Relaxed structures from a DFT study of (2,4-dimethylpentadienyl)(ethylcyclopentadienyl)ruthenium adsorbed on Si(100)-(2×1), with one H on each dimer atom

They can include metastable forms and reference structures, such as a clean host or a free molecule. Learned potentials proposed many of the starting structures, and made any amorphous part.

A slab (C14H44RuSi56), relaxed in r2SCAN+rVV10 with the first 32 atoms held:
115
Lattice="10.8715 0 0 0 10.8715 0 0 0 34" pbc="T T F"
H 0.806 0.806 5.006
H 6.239 0.804 5
H 1.912 1.912 5.006
H 7.35 1.914 5
H 3.524 3.524 5.006
H 8.957 3.522 5
H 4.63 4.63 5.006
H 10.068 4.632 5
H 0.804 6.239 5
H 6.242 6.242 5.006
H 7.348 7.348 5.006
H 1.914 7.35 5
H 3.522 8.957 5
H 8.959 8.959 5.006
H 4.632 10.068 5
H 10.066 10.066 5.006
Si 0 0 5.928
Si 5.436 0 5.928
Si 2.718 2.718 5.928
Si 8.154 2.718 5.928
Si 0 5.436 5.928
Si 5.436 5.436 5.928
Si 2.718 8.154 5.928
Si 8.154 8.154 5.928
Si 4.077 1.359 7.287
Si 9.513 1.359 7.287
Si 1.359 4.077 7.287
Si 6.795 4.077 7.287
Si 4.077 6.795 7.287
Si 9.513 6.795 7.287
Si 1.359 9.513 7.287
Si 6.795 9.513 7.287
Si 8.131 0.024 8.643
Si 5.457 2.697 8.645
Si 10.849 2.74 8.644
Si 8.177 5.413 8.643
Si 2.696 5.459 8.645
Si 0.026 8.13 8.643
Si 5.41 8.178 8.643
Si 2.74 10.849 8.644
Si 1.36 1.36 9.919
Si 4.077 4.08 9.923
Si 6.791 6.793 9.913
Si 9.517 9.514 9.914
Si 6.793 1.36 10.083
Si 9.513 4.078 10.082
Si 1.364 6.796 10.087
Si 4.073 9.512 10.085
Si 2.716 2.72 11.236
Si 5.434 5.442 11.24
Si 8.152 8.155 11.219
Si 0.003 10.87 11.234
Si 5.43 0.003 11.481
Si 8.152 2.721 11.482
Si 0.005 5.434 11.482
Si 2.721 8.153 11.495
Si 9.589 1.287 12.719
Si 3.998 1.438 12.728
Si 1.44 4.005 12.731
Si 6.716 4.152 12.726
Si 4.155 6.719 12.743
Si 9.433 6.869 12.707
Si 6.87 9.438 12.708
Si 1.283 9.59 12.735
Si 0.503 2.213 13.944
Si 4.925 3.228 13.948
Si 7.654 5.941 13.936
Si 5.962 7.651 13.94
Si 10.34 8.668 13.92
Si 8.649 10.373 13.93
Si 2.21 0.512 13.951
Si 3.223 4.932 13.962
H 2.597 0.14 15.344
H 0.107 2.585 15.335
H 5.308 2.844 15.341
H 8.046 5.566 15.329
H 5.633 8.05 15.34
H 10.672 8.279 15.32
H 8.274 10.738 15.33
H 2.841 5.312 15.356
H 1.861 8.203 15.772
H 10.866 5.647 16.069
H 3.57 7.692 16.061
C 2.608 7.908 16.503
H 4.595 6.46 16.898
H 1.673 3.751 16.965
C 0.28 5.491 17.1
H 9.643 7.823 17.209
H 0.682 9.589 17.294
C 1.174 4.492 17.57
H 7.997 5.982 17.73
C 4.177 6.044 17.805
C 2.501 8.555 17.77
H 2.001 10.639 17.797
H 4.52 5.031 18.005
Ru 2.062 6.454 18.019
C 1.52 9.674 17.988
C 10.702 6.274 18.21
C 9.644 7.33 18.185
H 7.486 7.524 18.422
C 8.254 6.749 18.464
C 3.226 8.069 18.901
H 9.875 8.1 18.925
C 1.298 4.65 18.988
C 3.957 6.843 18.968
H 1.129 9.686 19.008
C 0.471 5.748 19.377
H 8.219 6.285 19.452
H 1.893 4.033 19.645
H 3.014 8.552 19.851
H 4.359 5.248 20.345
C 4.354 6.338 20.329
H 0.321 6.106 20.386
H 5.369 6.67 20.569
H 3.684 6.696 21.113

A slab (C14H44RuSi56), relaxed in r2SCAN+rVV10 with the first 32 atoms held:
115
Lattice="10.8715 0 0 0 10.8715 0 0 0 34" pbc="T T F"
H 0.806 0.806 5.006
H 6.239 0.804 5
H 1.912 1.912 5.006
H 7.35 1.914 5
H 3.524 3.524 5.006
H 8.957 3.522 5
H 4.63 4.63 5.006
H 10.068 4.632 5
H 0.804 6.239 5
H 6.242 6.242 5.006
H 7.348 7.348 5.006
H 1.914 7.35 5
H 3.522 8.957 5
H 8.959 8.959 5.006
H 4.632 10.068 5
H 10.066 10.066 5.006
Si 0 0 5.928
Si 5.436 0 5.928
Si 2.718 2.718 5.928
Si 8.154 2.718 5.928
Si 0 5.436 5.928
Si 5.436 5.436 5.928
Si 2.718 8.154 5.928
Si 8.154 8.154 5.928
Si 4.077 1.359 7.287
Si 9.513 1.359 7.287
Si 1.359 4.077 7.287
Si 6.795 4.077 7.287
Si 4.077 6.795 7.287
Si 9.513 6.795 7.287
Si 1.359 9.513 7.287
Si 6.795 9.513 7.287
Si 8.129 0.023 8.643
Si 5.458 2.694 8.642
Si 10.85 2.74 8.644
Si 8.176 5.414 8.644
Si 2.696 5.46 8.643
Si 0.025 8.132 8.642
Si 5.413 8.177 8.646
Si 2.742 10.847 8.646
Si 1.36 1.358 9.92
Si 4.077 4.076 9.915
Si 6.794 6.795 9.922
Si 9.514 9.513 9.914
Si 6.787 1.354 10.082
Si 9.513 4.077 10.082
Si 1.365 6.803 10.083
Si 4.077 9.512 10.089
Si 2.722 2.717 11.233
Si 5.431 5.434 11.235
Si 8.157 8.158 11.232
Si 0 10.868 11.232
Si 8.146 2.714 11.474
Si 0.005 5.444 11.474
Si 2.721 8.156 11.497
Si 5.433 10.869 11.495
Si 9.577 1.282 12.712
Si 3.994 1.433 12.737
Si 1.436 4.012 12.712
Si 6.718 4.146 12.72
Si 4.16 6.718 12.737
Si 9.445 6.873 12.718
Si 6.873 9.431 12.731
Si 1.283 9.596 12.736
Si 2.174 0.543 13.94
Si 0.48 2.238 13.918
Si 4.932 3.22 13.948
Si 3.228 4.921 13.944
Si 7.66 5.931 13.927
Si 5.965 7.63 13.944
Si 10.367 8.659 13.947
Si 8.665 10.363 13.943
H 0.105 2.614 15.315
H 5.312 2.849 15.346
H 2.842 5.269 15.346
H 8.04 5.554 15.324
H 10.738 8.276 15.343
H 8.307 10.747 15.342
H 2.487 0.226 15.358
H 5.622 7.984 15.352
H 3.373 8.873 15.474
H 4.655 10.179 15.502
H 2.805 7.387 16.335
C 3.144 8.416 16.43
H 6.121 10.746 16.396
C 5.095 10.395 16.468
H 5.789 6.253 17.224
C 4.334 0.092 17.532
C 2.541 9.151 17.494
H 7.498 8.292 17.58
H 0.446 8.91 17.849
H 4.573 2.181 17.92
Ru 4.639 8.859 17.924
C 3.09 10.393 17.939
C 5.762 6.969 18.034
H 1.403 7.482 18.217
C 6.674 8.039 18.231
H 5.979 1.21 18.338
C 1.396 8.571 18.276
C 4.888 1.225 18.351
H 3.301 5.665 18.369
H 2.63 10.828 18.823
C 4.79 6.998 19.091
C 3.732 5.97 19.328
H 1.42 8.867 19.327
H 4.549 1.193 19.388
C 6.287 8.743 19.41
H 5.088 4.28 19.473
H 6.787 9.606 19.824
H 2.92 6.41 19.913
C 5.129 8.1 19.942
C 4.287 4.74 20.052
H 3.508 3.991 20.209
H 4.606 8.379 20.845
H 4.698 5.017 21.025

A slab (C14H44RuSi56), relaxed in r2SCAN+rVV10 with the first 32 atoms held:
115
Lattice="10.8715 0 0 0 10.8715 0 0 0 34" pbc="T T F"
H 0.806 0.806 5.006
H 6.239 0.804 5
H 1.912 1.912 5.006
H 7.35 1.914 5
H 3.524 3.524 5.006
H 8.957 3.522 5
H 4.63 4.63 5.006
H 10.068 4.632 5
H 0.804 6.239 5
H 6.242 6.242 5.006
H 7.348 7.348 5.006
H 1.914 7.35 5
H 3.522 8.957 5
H 8.959 8.959 5.006
H 4.632 10.068 5
H 10.066 10.066 5.006
Si 0 0 5.928
Si 5.436 0 5.928
Si 2.718 2.718 5.928
Si 8.154 2.718 5.928
Si 0 5.436 5.928
Si 5.436 5.436 5.928
Si 2.718 8.154 5.928
Si 8.154 8.154 5.928
Si 4.077 1.359 7.287
Si 9.513 1.359 7.287
Si 1.359 4.077 7.287
Si 6.795 4.077 7.287
Si 4.077 6.795 7.287
Si 9.513 6.795 7.287
Si 1.359 9.513 7.287
Si 6.795 9.513 7.287
Si 8.131 0.023 8.644
Si 5.458 2.697 8.645
Si 10.848 2.743 8.643
Si 8.177 5.413 8.644
Si 2.695 5.458 8.645
Si 0.026 8.128 8.643
Si 5.413 8.177 8.644
Si 2.741 10.847 8.643
Si 1.361 1.361 9.913
Si 4.076 4.078 9.923
Si 6.794 6.794 9.92
Si 9.516 9.511 9.914
Si 6.795 1.362 10.082
Si 9.514 4.081 10.085
Si 1.36 6.793 10.088
Si 4.076 9.511 10.084
Si 0.001 0.003 11.225
Si 2.716 2.716 11.236
Si 5.433 5.44 11.24
Si 8.16 8.151 11.23
Si 5.434 0.002 11.479
Si 8.153 2.724 11.482
Si 0.002 5.435 11.492
Si 2.721 8.149 11.489
Si 9.59 1.287 12.715
Si 4.003 1.435 12.725
Si 1.437 3.998 12.732
Si 6.718 4.156 12.727
Si 4.15 6.714 12.743
Si 9.439 6.872 12.734
Si 6.872 9.438 12.708
Si 1.285 9.595 12.716
Si 2.215 0.504 13.945
Si 0.508 2.201 13.941
Si 4.93 3.224 13.945
Si 7.645 5.944 13.949
Si 5.951 7.657 13.938
Si 10.357 8.685 13.928
Si 8.651 10.377 13.93
Si 3.222 4.918 13.96
H 2.588 0.121 15.34
H 0.119 2.549 15.34
H 5.313 2.841 15.338
H 8.013 5.561 15.344
H 5.602 8.072 15.328
H 10.735 8.347 15.33
H 8.277 10.747 15.328
H 2.823 5.27 15.356
H 2.411 7.931 15.508
H 10.705 6.137 15.763
H 0.401 4.525 16.354
C 0.178 5.551 16.611
C 2.589 7.923 16.574
H 4.374 6.598 16.77
H 9.349 7.563 17.1
C 3.622 7.214 17.239
H 1.709 3.71 17.302
H 0.953 9.229 17.367
C 1.806 8.597 17.56
C 10.462 5.894 17.864
H 8.368 6.347 17.909
Ru 1.689 6.408 17.916
C 9.326 6.877 17.948
C 2.148 4.301 18.094
H 3.177 4.021 18.311
C 3.498 7.439 18.65
H 6.207 7.93 18.767
C 2.368 8.299 18.838
H 9.353 7.461 18.87
C 0.149 5.411 19.086
C 1.394 4.725 19.231
H 4.796 5.968 19.464
C 4.477 6.991 19.685
C 5.704 7.906 19.735
H 2.022 8.68 19.788
H 10.576 5.792 20.002
H 5.414 8.929 19.983
H 6.421 7.562 20.483
C 1.96 4.593 20.618
H 3.049 4.593 20.59
H 3.991 6.965 20.664
H 1.647 3.64 21.058
H 1.626 5.396 21.278

A slab (C14H44RuSi56), relaxed in r2SCAN+rVV10 with the first 32 atoms held:
115
Lattice="10.8715 0 0 0 10.8715 0 0 0 34" pbc="T T F"
H 0.806 0.806 5.006
H 6.239 0.804 5
H 1.912 1.912 5.006
H 7.35 1.914 5
H 3.524 3.524 5.006
H 8.957 3.522 5
H 4.63 4.63 5.006
H 10.068 4.632 5
H 0.804 6.239 5
H 6.242 6.242 5.006
H 7.348 7.348 5.006
H 1.914 7.35 5
H 3.522 8.957 5
H 8.959 8.959 5.006
H 4.632 10.068 5
H 10.066 10.066 5.006
Si 0 0 5.928
Si 5.436 0 5.928
Si 2.718 2.718 5.928
Si 8.154 2.718 5.928
Si 0 5.436 5.928
Si 5.436 5.436 5.928
Si 2.718 8.154 5.928
Si 8.154 8.154 5.928
Si 4.077 1.359 7.287
Si 9.513 1.359 7.287
Si 1.359 4.077 7.287
Si 6.795 4.077 7.287
Si 4.077 6.795 7.287
Si 9.513 6.795 7.287
Si 1.359 9.513 7.287
Si 6.795 9.513 7.287
Si 8.132 0.024 8.642
Si 5.461 2.695 8.643
Si 10.847 2.742 8.645
Si 8.177 5.412 8.646
Si 2.694 5.458 8.641
Si 0.023 8.129 8.643
Si 5.414 8.175 8.644
Si 2.74 10.849 8.644
Si 1.357 1.359 9.919
Si 4.076 4.077 9.914
Si 6.795 6.793 9.922
Si 9.512 9.513 9.915
Si 6.803 1.364 10.082
Si 9.511 4.077 10.089
Si 1.354 6.787 10.082
Si 4.077 9.512 10.082
Si 10.868 0 11.233
Si 2.718 2.721 11.231
Si 5.433 5.431 11.234
Si 8.158 8.155 11.233
Si 5.444 0.003 11.473
Si 8.156 2.72 11.496
Si 10.868 5.432 11.495
Si 2.714 8.146 11.474
Si 9.595 1.283 12.737
Si 4.011 1.435 12.71
Si 1.434 3.993 12.734
Si 6.717 4.158 12.735
Si 4.145 6.716 12.719
Si 9.43 6.871 12.733
Si 6.872 9.443 12.717
Si 1.282 9.576 12.713
Si 2.237 0.48 13.918
Si 0.544 2.175 13.939
Si 4.92 3.226 13.943
Si 3.22 4.931 13.947
Si 7.628 5.961 13.945
Si 5.93 7.659 13.928
Si 10.363 8.664 13.944
Si 8.658 10.366 13.945
H 2.614 0.105 15.315
H 5.27 2.84 15.343
H 2.847 5.309 15.345
H 5.553 8.038 15.325
H 10.746 8.305 15.343
H 8.272 10.736 15.341
H 0.232 2.494 15.356
H 7.976 5.613 15.353
H 8.923 3.421 15.466
H 10.23 4.704 15.549
H 7.419 2.83 16.279
C 8.447 3.163 16.403
C 10.425 5.112 16.533
H 10.774 6.141 16.504
H 7.772 7.251 17.291
C 9.162 2.529 17.462
C 0.104 4.317 17.583
H 6.029 5.23 17.558
H 8.878 0.426 17.729
C 10.401 3.058 17.938
H 2.185 4.572 18.018
Ru 8.872 4.618 17.95
H 7.474 1.398 18.148
C 7.771 6.517 18.083
C 8.563 1.363 18.2
C 6.841 5.455 18.234
C 1.216 4.848 18.446
H 1.181 5.938 18.487
H 10.83 2.566 18.807
H 8.864 1.334 19.248
C 8.706 6.43 19.165
H 9.529 7.107 19.347
C 7.188 4.715 19.404
H 1.171 4.457 19.464
H 6.659 3.852 19.778
C 8.346 5.319 19.994
H 9.566 2.928 20.841
C 8.996 4.962 21.294
H 10.019 5.35 21.288
H 8 3.06 21.638
C 9.01 3.471 21.606
H 8.475 5.495 22.099
H 9.475 3.28 22.575

The free adsorbate (C14H20Ru), relaxed in r2SCAN+rVV10:
35
C14H20Ru
Ru 0.596 -0.423 -0.29
C -1.175 -1.39 -1.208
C -1.622 -0.608 -0.098
C -2.657 0.468 -0.137
C -4.068 -0.089 0.063
C -0.986 -1.138 1.069
C -0.157 -2.233 0.676
C -0.28 -2.389 -0.743
H -1.455 -1.226 -2.238
H -2.441 1.212 0.635
H -2.601 0.99 -1.097
H -4.149 -0.595 1.027
H -4.312 -0.816 -0.714
H -4.813 0.707 0.031
H -1.137 -0.786 2.08
H 0.437 -2.853 1.332
H 0.22 -3.126 -1.351
C 1.087 1.021 -1.827
C 1.019 1.677 -0.559
C 0.046 2.801 -0.329
C 1.764 1.203 0.563
C 2.499 -0.02 0.629
C 2.909 -0.52 1.988
C 2.71 -0.813 -0.538
H 0.309 1.312 -2.529
H 2.032 0.811 -2.308
H -0.819 2.699 -0.984
H 0.52 3.759 -0.564
H -0.303 2.841 0.705
H 1.565 1.695 1.511
H 2.251 -0.156 2.777
H 3.929 -0.194 2.216
H 2.909 -1.61 2.008
H 3.11 -0.387 -1.447
H 3.063 -1.824 -0.347
